Relaxed structures from a DFT study of the bcc Mo(110) / 7.1 Cl atoms per nm² / bcc Mo(110) junction

They can include metastable forms and reference structures, such as a clean host or a free molecule. Learned potentials proposed many of the starting structures, and made any amorphous part.

The stack (4 Cl and 85 Mo atoms), relaxed in r2SCAN under constraints:
89
Lattice="7.7178 0 0 2.5726 7.2764 0 0 0 36" pbc="T T F"
Mo 3.859 0 6.5
Mo 1.286 0.91 6.5
Mo 6.431 1.819 6.5
Mo 3.859 2.729 6.5
Mo 1.286 3.638 6.5
Mo 6.431 4.548 6.5
Mo 3.859 5.457 6.5
Mo 9.004 6.367 6.5
Mo 0 0 8.728
Mo 5.145 0.91 8.728
Mo 2.573 1.819 8.728
Mo 7.718 2.729 8.728
Mo 5.145 3.638 8.728
Mo 2.573 4.548 8.728
Mo 7.718 5.457 8.728
Mo 5.145 6.367 8.728
Mo 3.86 2.725 10.945
Mo 1.284 0.906 10.956
Mo 6.426 1.825 10.962
Mo 9 3.639 10.961
Mo 6.431 4.543 10.95
Mo 3.857 5.459 10.956
Mo 8.999 6.365 10.954
Mo 6.431 7.274 10.962
Mo 7.709 -0.001 13.175
Mo 5.132 0.93 13.197
Mo 2.56 1.82 13.2
Mo 7.709 2.729 13.184
Mo 5.138 3.652 13.195
Mo 2.579 4.539 13.166
Mo 7.729 5.47 13.213
Mo 5.171 6.347 13.162
Mo 1.36 0.789 15.299
Mo 9.024 6.298 15.344
Mo 3.819 0.075 15.436
Mo 6.331 1.891 15.389
Mo 1.322 3.632 15.419
Mo 6.354 4.594 15.414
Mo 3.853 5.464 15.402
Mo 3.848 2.745 15.455
Cl 8.065 2.017 16.975
Cl 7.524 6.061 17.295
Mo 2.688 4.625 17.674
Mo 4.978 3.728 17.77
Mo 5.077 6.498 17.83
Mo 2.603 1.992 17.89
Mo 4.893 1.094 17.986
Cl 2.636 6.935 18.366
Cl 7.234 3.701 18.685
Mo 1.228 1.125 20.246
Mo 6.26 2.087 20.241
Mo 3.733 2.974 20.205
Mo 3.763 5.643 20.226
Mo 3.729 0.254 20.258
Mo 8.968 3.827 20.271
Mo 8.848 6.697 20.315
Mo 6.222 4.929 20.361
Mo 7.57 0.248 22.447
Mo 5.002 1.179 22.494
Mo 2.444 2.066 22.466
Mo 7.59 2.99 22.477
Mo 5.022 3.899 22.461
Mo 2.45 4.788 22.464
Mo 7.591 5.719 22.485
Mo 4.983 6.648 22.498
Mo 3.724 0.26 24.706
Mo 1.151 1.176 24.711
Mo 6.299 2.079 24.701
Mo 3.722 2.994 24.716
Mo 8.873 3.894 24.7
Mo 6.297 4.812 24.705
Mo 3.723 5.721 24.699
Mo 8.873 6.63 24.708
Mo 7.582 0.262 26.934
Mo 5.009 1.171 26.934
Mo 2.436 2.081 26.934
Mo 7.582 2.99 26.934
Mo 5.009 3.9 26.934
Mo 2.436 4.809 26.934
Mo 7.582 5.719 26.934
Mo 5.009 6.628 26.934
Mo 3.723 0.262 29.162
Mo 1.15 1.171 29.162
Mo 6.295 2.081 29.162
Mo 3.723 2.99 29.162
Mo 8.868 3.9 29.162
Mo 6.295 4.809 29.162
Mo 3.723 5.719 29.162
Mo 8.868 6.628 29.162

The stack (4 Cl and 75 Mo atoms), relaxed in r2SCAN under constraints:
79
Lattice="7.7178 0 0 2.5726 7.2764 0 0 0 36" pbc="T T F"
Mo 3.859 0 6.5
Mo 1.286 0.91 6.5
Mo 6.431 1.819 6.5
Mo 3.859 2.729 6.5
Mo 1.286 3.638 6.5
Mo 6.431 4.548 6.5
Mo 3.859 5.457 6.5
Mo 9.004 6.367 6.5
Mo 0 0 8.728
Mo 5.145 0.91 8.728
Mo 2.573 1.819 8.728
Mo 7.718 2.729 8.728
Mo 5.145 3.638 8.728
Mo 2.573 4.548 8.728
Mo 7.718 5.457 8.728
Mo 5.145 6.367 8.728
Mo 6.441 7.261 10.937
Mo 1.304 0.918 10.957
Mo 6.42 1.814 10.954
Mo 3.844 2.726 10.97
Mo 8.981 3.64 10.958
Mo 6.422 4.541 10.977
Mo 3.856 5.452 10.954
Mo 9.025 6.366 10.954
Mo 5.167 0.906 13.081
Mo 2.573 1.85 13.065
Mo 5.146 6.362 13.148
Mo 2.6 7.269 13.138
Mo 7.694 2.748 13.176
Mo 5.171 3.675 13.223
Mo 2.582 4.516 13.205
Mo 7.749 5.489 13.154
Cl 5.282 1.392 15.445
Mo 8.863 3.8 15.409
Mo 6.468 4.756 15.408
Mo 3.637 5.372 15.436
Mo 8.996 6.412 15.396
Cl 5.459 6.983 15.497
Cl 0.592 1.449 15.825
Cl 3.215 2.234 17.451
Mo 5.211 3.725 17.696
Mo 2.496 4.554 17.717
Mo 7.618 2.804 17.775
Mo 7.741 5.45 17.77
Mo 5.15 6.236 17.816
Mo 10.267 7.237 17.768
Mo 5.187 0.775 17.875
Mo 3.74 2.657 19.932
Mo 1.224 0.841 19.977
Mo 6.359 1.746 19.954
Mo 8.891 3.578 19.975
Mo 6.344 4.471 19.98
Mo 3.787 5.396 19.959
Mo 8.958 6.287 19.999
Mo 6.365 7.185 19.991
Mo 5.084 0.852 22.193
Mo 2.512 1.759 22.18
Mo 7.648 2.674 22.2
Mo 5.067 3.568 22.182
Mo 2.513 4.48 22.201
Mo 7.657 5.399 22.205
Mo 5.08 6.298 22.204
Mo 10.236 7.225 22.183
Mo 1.216 0.844 24.422
Mo 6.361 1.754 24.422
Mo 3.788 2.663 24.422
Mo 8.934 3.573 24.422
Mo 6.361 4.482 24.422
Mo 3.788 5.392 24.422
Mo 8.934 6.302 24.422
Mo 6.361 7.211 24.422
Mo 5.075 0.844 26.65
Mo 2.502 1.754 26.65
Mo 7.647 2.663 26.65
Mo 5.075 3.573 26.65
Mo 2.502 4.482 26.65
Mo 7.647 5.392 26.65
Mo 5.075 6.302 26.65
Mo 10.22 7.211 26.65

The stack (4 Cl and 80 Mo atoms), relaxed in r2SCAN under constraints:
84
Lattice="7.7178 0 0 2.5726 7.2764 0 0 0 36" pbc="T T F"
Mo 3.859 0 6.5
Mo 1.286 0.91 6.5
Mo 6.431 1.819 6.5
Mo 3.859 2.729 6.5
Mo 1.286 3.638 6.5
Mo 6.431 4.548 6.5
Mo 3.859 5.457 6.5
Mo 9.004 6.367 6.5
Mo 0 0 8.728
Mo 5.145 0.91 8.728
Mo 2.573 1.819 8.728
Mo 7.718 2.729 8.728
Mo 5.145 3.638 8.728
Mo 2.573 4.548 8.728
Mo 7.718 5.457 8.728
Mo 5.145 6.367 8.728
Mo 1.287 3.636 10.948
Mo 3.86 5.454 10.947
Mo 3.856 0.003 10.955
Mo 1.286 0.909 10.953
Mo 6.428 1.822 10.955
Mo 3.86 2.728 10.959
Mo 6.432 4.549 10.953
Mo 9.006 6.366 10.963
Mo 5.133 0.924 13.22
Mo 2.557 1.82 13.197
Mo 7.712 2.726 13.189
Mo 5.152 3.656 13.197
Mo 2.577 4.538 13.191
Mo 7.733 5.465 13.172
Mo 5.146 6.37 13.191
Mo 10.28 7.265 13.171
Mo 1.275 0.957 15.32
Mo 8.989 3.697 15.34
Mo 6.392 4.572 15.319
Mo 3.809 5.489 15.338
Mo 8.98 6.399 15.329
Mo 6.477 7.186 15.35
Mo 6.503 1.744 15.35
Mo 3.836 2.763 15.397
Cl 2.933 1.185 17.269
Cl 5.625 3.09 17.269
Cl 8.814 3.789 17.908
Cl 3.787 5.694 17.908
Mo 5.459 0.48 19.848
Mo 2.912 1.39 19.84
Mo 5.449 3.183 19.837
Mo 2.885 4.117 19.78
Mo 7.935 5.135 19.827
Mo 2.816 6.97 19.827
Mo 8.046 2.308 19.858
Mo 5.445 5.923 19.857
Mo 1.573 0.51 21.987
Mo 6.704 1.415 22.006
Mo 4.142 2.343 21.986
Mo 1.567 3.224 21.98
Mo 6.726 4.155 21.988
Mo 4.163 5.061 21.981
Mo 9.305 5.957 21.958
Mo 6.73 6.892 22.007
Mo 5.43 0.516 24.216
Mo 2.859 1.428 24.231
Mo 8.004 2.333 24.226
Mo 5.431 3.246 24.23
Mo 2.858 4.154 24.219
Mo 8.008 5.06 24.223
Mo 5.432 5.973 24.226
Mo 2.862 6.88 24.223
Mo 1.571 0.518 26.451
Mo 6.716 1.428 26.451
Mo 4.144 2.337 26.451
Mo 1.571 3.247 26.451
Mo 6.716 4.156 26.451
Mo 4.144 5.066 26.451
Mo 9.289 5.975 26.451
Mo 6.716 6.885 26.451
Mo 5.43 0.518 28.679
Mo 2.857 1.428 28.679
Mo 8.003 2.337 28.679
Mo 5.43 3.247 28.679
Mo 2.857 4.156 28.679
Mo 8.003 5.066 28.679
Mo 5.43 5.975 28.679
Mo 2.857 6.885 28.679

One of the parted halves (3 Cl and 44 Mo atoms), relaxed in r2SCAN with the first 16 atoms held:
47
Lattice="7.7178 0 0 2.5726 7.2764 0 0 0 36" pbc="T T F"
Mo 3.859 0 6.5
Mo 1.286 0.91 6.5
Mo 6.431 1.819 6.5
Mo 3.859 2.729 6.5
Mo 1.286 3.638 6.5
Mo 6.431 4.548 6.5
Mo 3.859 5.457 6.5
Mo 9.004 6.367 6.5
Mo 0 0 8.728
Mo 5.145 0.91 8.728
Mo 2.573 1.819 8.728
Mo 7.718 2.729 8.728
Mo 5.145 3.638 8.728
Mo 2.573 4.548 8.728
Mo 7.718 5.457 8.728
Mo 5.145 6.367 8.728
Mo 9.003 3.644 10.944
Mo 6.433 7.271 10.944
Mo 1.291 0.915 10.954
Mo 6.432 1.819 10.953
Mo 3.854 2.724 10.954
Mo 6.433 4.553 10.955
Mo 3.859 5.457 10.981
Mo 9.003 6.363 10.955
Mo 5.129 0.902 13.181
Mo 2.573 1.819 13.159
Mo 7.734 2.737 13.181
Mo 5.146 3.641 13.195
Mo 2.596 4.549 13.195
Mo 7.718 5.458 13.185
Mo 5.121 6.366 13.195
Mo 2.573 7.275 13.195
Mo 3.885 0.008 15.371
Mo 1.285 0.924 15.407
Mo 6.431 1.82 15.359
Mo 3.861 2.715 15.406
Mo 8.978 3.631 15.371
Mo 6.438 4.598 15.377
Mo 8.998 6.318 15.377
Mo 3.86 5.458 15.465
Mo 7.718 0.167 17.449
Mo 5.143 3.472 17.449
Mo 5.281 0.9 17.455
Mo 7.581 2.739 17.454
Cl 3.86 5.458 18.325
Cl 0.709 1.571 19.417
Cl 4.437 2.069 19.419

One of the parted halves (2 Cl and 32 Mo atoms), relaxed in r2SCAN with the first 16 atoms held:
34
Lattice="7.7178 0 0 2.5726 7.2764 0 0 0 36" pbc="T T F"
Mo 3.806 0.045 24.526
Mo 1.234 0.955 24.526
Mo 6.379 1.865 24.526
Mo 3.806 2.774 24.526
Mo 8.952 3.684 24.526
Mo 6.379 4.593 24.526
Mo 3.806 5.503 24.526
Mo 8.952 6.412 24.526
Mo 7.665 0.045 26.754
Mo 5.093 0.955 26.754
Mo 2.52 1.865 26.754
Mo 7.665 2.774 26.754
Mo 5.093 3.684 26.754
Mo 2.52 4.593 26.754
Mo 7.665 5.503 26.754
Mo 5.093 6.412 26.754
Cl 2.945 4.018 18.199
Cl 7.241 6.078 18.199
Mo 3.746 0.101 20.115
Mo 3.866 2.718 20.115
Mo 8.97 3.638 20.132
Mo 6.453 4.567 20.142
Mo 3.732 5.53 20.142
Mo 8.933 6.458 20.133
Mo 1.228 0.914 20.171
Mo 6.385 1.906 20.171
Mo 7.686 0.05 22.315
Mo 5.094 0.945 22.289
Mo 2.518 1.875 22.289
Mo 7.644 2.769 22.315
Mo 5.081 3.679 22.296
Mo 2.519 4.599 22.276
Mo 7.666 5.497 22.276
Mo 5.105 6.417 22.296

One of the parted halves (2 Cl and 40 Mo atoms), relaxed in r2SCAN with the first 16 atoms held:
42
Lattice="7.7178 0 0 2.5726 7.2764 0 0 0 36" pbc="T T F"
Mo 3.859 0 6.5
Mo 1.286 0.91 6.5
Mo 6.431 1.819 6.5
Mo 3.859 2.729 6.5
Mo 1.286 3.638 6.5
Mo 6.431 4.548 6.5
Mo 3.859 5.457 6.5
Mo 9.004 6.367 6.5
Mo 0 0 8.728
Mo 5.145 0.91 8.728
Mo 2.573 1.819 8.728
Mo 7.718 2.729 8.728
Mo 5.145 3.638 8.728
Mo 2.573 4.548 8.728
Mo 7.718 5.457 8.728
Mo 5.145 6.367 8.728
Mo 1.287 0.907 10.951
Mo 6.43 1.821 10.951
Mo 3.854 2.733 10.964
Mo 1.287 3.639 10.956
Mo 6.429 4.546 10.954
Mo 3.861 5.459 10.954
Mo 9.003 6.366 10.956
Mo 6.436 7.272 10.964
Mo 0.023 0.004 13.174
Mo 5.15 0.898 13.2
Mo 2.568 1.831 13.2
Mo 7.694 2.725 13.173
Mo 5.132 3.633 13.194
Mo 2.57 4.553 13.215
Mo 7.72 5.452 13.215
Mo 5.158 6.372 13.194
Mo 1.279 0.87 15.304
Mo 6.439 1.859 15.304
Mo 1.299 3.601 15.35
Mo 6.503 4.521 15.343
Mo 3.787 5.484 15.343
Mo 8.991 6.404 15.35
Mo 3.799 0.052 15.357
Mo 3.918 2.677 15.358
Cl 2.994 3.965 17.281
Cl 7.295 6.039 17.281

One of the parted halves (2 Cl and 44 Mo atoms), relaxed in r2SCAN with the first 16 atoms held:
46
Lattice="7.7178 0 0 2.5726 7.2764 0 0 0 36" pbc="T T F"
Mo 3.859 0 6.5
Mo 1.286 0.91 6.5
Mo 6.431 1.819 6.5
Mo 3.859 2.729 6.5
Mo 1.286 3.638 6.5
Mo 6.431 4.548 6.5
Mo 3.859 5.457 6.5
Mo 9.004 6.367 6.5
Mo 0 0 8.728
Mo 5.145 0.91 8.728
Mo 2.573 1.819 8.728
Mo 7.718 2.729 8.728
Mo 5.145 3.638 8.728
Mo 2.573 4.548 8.728
Mo 7.718 5.457 8.728
Mo 5.145 6.367 8.728
Mo 6.428 1.817 10.948
Mo 9 3.637 10.948
Mo 6.431 7.271 10.945
Mo 1.291 0.91 10.958
Mo 3.851 2.724 10.955
Mo 6.431 4.552 10.953
Mo 3.858 5.455 10.976
Mo 9 6.361 10.957
Mo 7.712 0.006 13.188
Mo 5.127 0.899 13.186
Mo 2.571 1.82 13.162
Mo 7.731 2.741 13.178
Mo 5.152 3.627 13.195
Mo 2.595 4.555 13.187
Mo 7.722 5.459 13.172
Mo 5.13 6.362 13.203
Mo 3.884 0.014 15.38
Mo 1.283 0.908 15.425
Mo 6.435 1.799 15.38
Mo 3.855 2.735 15.421
Mo 8.965 3.62 15.373
Mo 6.398 4.553 15.436
Mo 3.807 5.464 15.378
Mo 8.982 6.307 15.389
Mo 5.307 0.935 17.393
Mo 5.199 3.588 17.422
Mo 7.763 0.162 17.473
Mo 7.647 2.73 17.481
Cl 3.908 5.392 18.534
Cl 0.871 1.569 19.414

One of the parted halves (2 Cl and 32 Mo atoms), relaxed in r2SCAN with the first 16 atoms held:
34
Lattice="7.7178 0 0 2.5726 7.2764 0 0 0 36" pbc="T T F"
Mo 3.806 0.045 24.526
Mo 1.234 0.955 24.526
Mo 6.379 1.865 24.526
Mo 3.806 2.774 24.526
Mo 8.952 3.684 24.526
Mo 6.379 4.593 24.526
Mo 3.806 5.503 24.526
Mo 8.952 6.412 24.526
Mo 7.665 0.045 26.754
Mo 5.093 0.955 26.754
Mo 2.52 1.865 26.754
Mo 7.665 2.774 26.754
Mo 5.093 3.684 26.754
Mo 2.52 4.593 26.754
Mo 7.665 5.503 26.754
Mo 5.093 6.412 26.754
Cl 8.068 2.184 18.201
Cl 7.258 6.093 18.2
Mo 3.768 0.122 20.116
Mo 1.27 0.879 20.116
Mo 6.377 1.942 20.144
Mo 8.982 3.65 20.135
Mo 6.348 4.628 20.134
Mo 8.953 6.333 20.144
Mo 3.85 2.768 20.17
Mo 3.761 5.508 20.17
Mo 7.673 0.055 22.296
Mo 5.085 0.946 22.296
Mo 2.51 1.869 22.29
Mo 7.662 2.777 22.276
Mo 5.079 3.666 22.316
Mo 2.533 4.611 22.316
Mo 7.669 5.5 22.277
Mo 5.102 6.408 22.29

One of the parted halves (3 Cl and 44 Mo atoms), relaxed in r2SCAN with the first 16 atoms held:
47
Lattice="7.7178 0 0 2.5726 7.2764 0 0 0 36" pbc="T T F"
Mo 3.859 0 6.5
Mo 1.286 0.91 6.5
Mo 6.431 1.819 6.5
Mo 3.859 2.729 6.5
Mo 1.286 3.638 6.5
Mo 6.431 4.548 6.5
Mo 3.859 5.457 6.5
Mo 9.004 6.367 6.5
Mo 0 0 8.728
Mo 5.145 0.91 8.728
Mo 2.573 1.819 8.728
Mo 7.718 2.729 8.728
Mo 5.145 3.638 8.728
Mo 2.573 4.548 8.728
Mo 7.718 5.457 8.728
Mo 5.145 6.367 8.728
Mo 3.856 0 10.942
Mo 9.004 3.642 10.942
Mo 1.293 0.913 10.956
Mo 6.431 1.819 10.95
Mo 3.854 2.725 10.96
Mo 6.437 4.552 10.958
Mo 3.859 5.457 10.978
Mo 9 6.362 10.954
Mo 7.716 0.005 13.195
Mo 5.134 0.896 13.186
Mo 2.578 1.823 13.166
Mo 7.733 2.735 13.186
Mo 5.146 3.639 13.189
Mo 2.588 4.558 13.196
Mo 7.715 5.454 13.166
Mo 5.13 6.354 13.196
Mo 3.885 0.019 15.371
Mo 1.282 0.897 15.416
Mo 6.424 1.831 15.351
Mo 3.826 2.716 15.392
Mo 8.979 3.62 15.373
Mo 6.459 4.577 15.392
Mo 3.886 5.419 15.418
Mo 9.02 6.37 15.418
Mo 7.67 0.07 17.405
Mo 5.204 0.984 17.462
Mo 7.631 2.697 17.462
Mo 5.242 3.503 17.488
Cl 3.814 5.525 18.388
Cl 4.109 1.979 19.344
Cl 7.062 4.068 19.34

One of the parted halves (1 Cl and 32 Mo atoms), relaxed in r2SCAN with the first 16 atoms held:
33
Lattice="7.7178 0 0 2.5726 7.2764 0 0 0 36" pbc="T T F"
Mo 3.806 0.045 24.526
Mo 1.234 0.955 24.526
Mo 6.379 1.865 24.526
Mo 3.806 2.774 24.526
Mo 8.952 3.684 24.526
Mo 6.379 4.593 24.526
Mo 3.806 5.503 24.526
Mo 8.952 6.412 24.526
Mo 7.665 0.045 26.754
Mo 5.093 0.955 26.754
Mo 2.52 1.865 26.754
Mo 7.665 2.774 26.754
Mo 5.093 3.684 26.754
Mo 2.52 4.593 26.754
Mo 7.665 5.503 26.754
Mo 5.093 6.412 26.754
Cl 7.274 6.057 18.224
Mo 3.762 0.107 20.121
Mo 6.397 4.56 20.124
Mo 8.977 6.384 20.126
Mo 1.234 0.932 20.162
Mo 6.386 1.896 20.17
Mo 3.827 2.769 20.164
Mo 1.28 3.618 20.166
Mo 3.771 5.507 20.171
Mo 7.681 0.047 22.315
Mo 5.099 0.944 22.281
Mo 2.519 1.866 22.305
Mo 7.66 2.777 22.29
Mo 5.085 3.67 22.315
Mo 2.52 4.599 22.291
Mo 7.664 5.504 22.274
Mo 5.101 6.405 22.282

One of the parted halves (2 Cl and 40 Mo atoms), relaxed in r2SCAN with the first 16 atoms held:
42
Lattice="7.7178 0 0 2.5726 7.2764 0 0 0 36" pbc="T T F"
Mo 3.859 0 6.5
Mo 1.286 0.91 6.5
Mo 6.431 1.819 6.5
Mo 3.859 2.729 6.5
Mo 1.286 3.638 6.5
Mo 6.431 4.548 6.5
Mo 3.859 5.457 6.5
Mo 9.004 6.367 6.5
Mo 0 0 8.728
Mo 5.145 0.91 8.728
Mo 2.573 1.819 8.728
Mo 7.718 2.729 8.728
Mo 5.145 3.638 8.728
Mo 2.573 4.548 8.728
Mo 7.718 5.457 8.728
Mo 5.145 6.367 8.728
Mo 1.283 0.915 10.964
Mo 6.429 1.818 10.954
Mo 3.859 2.726 10.952
Mo 9.003 3.64 10.956
Mo 6.432 4.546 10.956
Mo 3.859 5.46 10.951
Mo 9.006 6.368 10.953
Mo 6.435 7.271 10.964
Mo 0.01 0.01 13.192
Mo 5.136 0.899 13.193
Mo 2.563 1.828 13.2
Mo 7.716 2.732 13.216
Mo 5.134 3.616 13.173
Mo 2.585 4.569 13.174
Mo 7.72 5.455 13.217
Mo 5.156 6.358 13.198
Mo 6.43 1.893 15.341
Mo 3.902 2.723 15.307
Mo 6.402 4.575 15.349
Mo 3.816 5.464 15.305
Mo 9.008 6.293 15.341
Mo 3.828 0.074 15.359
Mo 1.317 0.834 15.358
Mo 1.316 3.61 15.35
Cl 8.129 2.135 17.282
Cl 7.306 6.047 17.281

One of the parted halves (2 Cl and 36 Mo atoms), relaxed in r2SCAN with the first 16 atoms held:
38
Lattice="7.7178 0 0 2.5726 7.2764 0 0 0 36" pbc="T T F"
Mo 3.806 0.045 24.526
Mo 1.234 0.955 24.526
Mo 6.379 1.865 24.526
Mo 3.806 2.774 24.526
Mo 8.952 3.684 24.526
Mo 6.379 4.593 24.526
Mo 3.806 5.503 24.526
Mo 8.952 6.412 24.526
Mo 7.665 0.045 26.754
Mo 5.093 0.955 26.754
Mo 2.52 1.865 26.754
Mo 7.665 2.774 26.754
Mo 5.093 3.684 26.754
Mo 2.52 4.593 26.754
Mo 7.665 5.503 26.754
Mo 5.093 6.412 26.754
Cl 0.795 1.618 16.061
Cl 3.856 5.435 16.954
Mo 7.709 0.208 18.009
Mo 7.592 2.782 18.006
Mo 5.255 0.984 18.091
Mo 5.151 3.63 18.059
Mo 3.832 0.058 20.117
Mo 1.233 0.954 20.058
Mo 6.385 1.845 20.104
Mo 3.804 2.778 20.067
Mo 8.919 3.668 20.122
Mo 6.349 4.603 20.054
Mo 3.755 5.515 20.084
Mo 8.93 6.354 20.094
Mo 7.664 0.046 22.29
Mo 5.082 0.95 22.301
Mo 2.521 1.867 22.328
Mo 7.674 2.78 22.308
Mo 5.096 3.679 22.285
Mo 2.542 4.6 22.297
Mo 7.669 5.505 22.32
Mo 5.079 6.408 22.285
